Relaxed structures from a DFT study of Fe on Sn's site in SnO2 (P42/mnm)

They can include metastable forms, forms that only their symmetry keeps from distorting, and reference structures, such as a clean host or a free molecule. Many lattices were held, and may come from another functional. Learned potentials proposed many of the starting structures, and made any amorphous part.

A supercell with the defect (1 Fe, 80 O and 39 Sn atoms, charge -1, net moment 5 μB), relaxed in HSE06:
120
Lattice="9.5191 -4.7596 -6.4013 -4.7596 -9.5191 6.4013 -9.5191 4.7596 -6.4013" pbc="T T T"
O 0.913 -0.917 -11.224
O 1.451 -3.308 -9.6
O -1.464 -1.455 -9.597
Sn 0 0 -9.646
O -3.304 1.462 -9.598
O -3.833 -5.673 -8.003
O -0.928 -3.836 -8.001
O 3.825 -3.836 -8
Sn -2.388 -2.373 -8.006
Sn 2.367 -2.376 -8.004
O -3.85 -0.915 -7.997
O 0.916 -0.919 -8.009
O -5.697 0.934 -8.005
O -3.309 -8.073 -6.402
O -1.453 -6.221 -6.401
O 3.301 -6.216 -6.401
Sn -4.759 -4.762 -6.401
Sn -0.01 -4.762 -6.401
Sn 4.76 -4.751 -6.401
O -3.305 -3.297 -6.402
O 1.447 -3.3 -6.401
O 6.2 -3.286 -6.401
O -6.225 -1.451 -6.401
O -1.465 -1.456 -6.402
Sn -4.777 0.022 -6.401
Sn 0 0 -6.402
O -8.053 1.437 -6.401
O -3.298 1.461 -6.401
O -5.672 -8.602 -4.823
O -0.912 -8.607 -4.797
O 3.837 -8.598 -4.802
Sn -7.107 -7.166 -4.804
Sn -2.4 -7.168 -4.819
Sn 2.38 -7.139 -4.802
Sn 7.159 -7.111 -4.818
O -3.834 -5.674 -4.799
O 0.923 -5.68 -4.802
O 5.671 -5.673 -4.797
O -5.673 -3.827 -4.799
O -0.928 -3.836 -4.802
O 3.825 -3.836 -4.803
Sn -7.139 -2.38 -4.8
Sn -2.388 -2.373 -4.797
Sn 2.368 -2.376 -4.799
O -8.605 -0.932 -4.799
O -3.85 -0.915 -4.805
O 0.916 -0.919 -4.794
O -5.697 0.935 -4.798
Sn -7.172 2.407 -4.804
O -1.456 -10.981 -3.197
Sn 0.008 -9.532 -3.198
Sn 4.769 -9.514 -3.203
O -3.296 -8.064 -3.196
O 1.462 -8.065 -3.201
O 6.22 -8.05 -3.213
O -6.21 -6.211 -3.198
O -1.461 -6.229 -3.214
O 3.298 -6.215 -3.201
Sn -9.511 -4.773 -3.203
Sn -4.75 -4.755 -3.199
Sn -0.01 -4.765 -3.203
Sn 4.751 -4.747 -3.198
O -8.057 -3.305 -3.2
O -3.299 -3.291 -3.188
O 1.451 -3.308 -3.203
O -10.979 -1.469 -3.188
O -6.221 -1.455 -3.2
O -1.464 -1.455 -3.206
Sn -9.528 -0.005 -3.198
Sn -4.768 0.013 -3.203
Sn 0 0 -3.158
O -3.304 1.462 -3.204
Sn 2.412 -11.926 -1.597
O 0.937 -10.453 -1.604
O -5.675 -8.6 -1.608
O -0.909 -8.604 -1.596
O 3.846 -8.587 -1.602
Sn -7.127 -7.143 -1.602
Sn -2.372 -7.146 -1.605
Sn 2.38 -7.139 -1.601
O -8.584 -5.683 -1.599
O -3.831 -5.683 -1.6
O 0.914 -5.692 -1.602
O -10.431 -3.846 -1.604
O -5.682 -3.839 -1.599
O -0.926 -3.845 -1.602
Sn -11.919 -2.408 -1.583
Sn -7.14 -2.38 -1.6
Sn -2.36 -2.352 -1.583
Sn 2.347 -2.353 -1.597
O -8.597 -0.921 -1.599
O -3.848 -0.913 -1.604
O 0.913 -0.917 -1.579
O -1.461 -10.98 0
O 3.293 -10.956 0
Sn 0.017 -9.541 0
O -3.295 -8.063 0
O 1.466 -8.068 0
O -10.96 -6.233 0
O -6.206 -6.219 0
O -1.455 -6.222 0
Sn -9.52 -4.768 0
Sn -4.749 -4.757 0
Sn -0.001 -4.757 0
O -8.06 -3.303 0
O -3.306 -3.298 0
O -1.451 -1.446 0
Fe -0.002 -0.001 -0.002
O 0.937 -10.454 1.604
O -5.675 -8.6 1.607
O -0.909 -8.604 1.596
Sn -7.127 -7.143 1.602
Sn -2.372 -7.146 1.605
O -8.584 -5.683 1.599
O -3.831 -5.683 1.6
O -0.926 -3.845 1.602
O -1.456 -10.981 3.197
O -3.296 -8.064 3.196
O -6.21 -6.211 3.199
O -5.673 -8.603 4.823
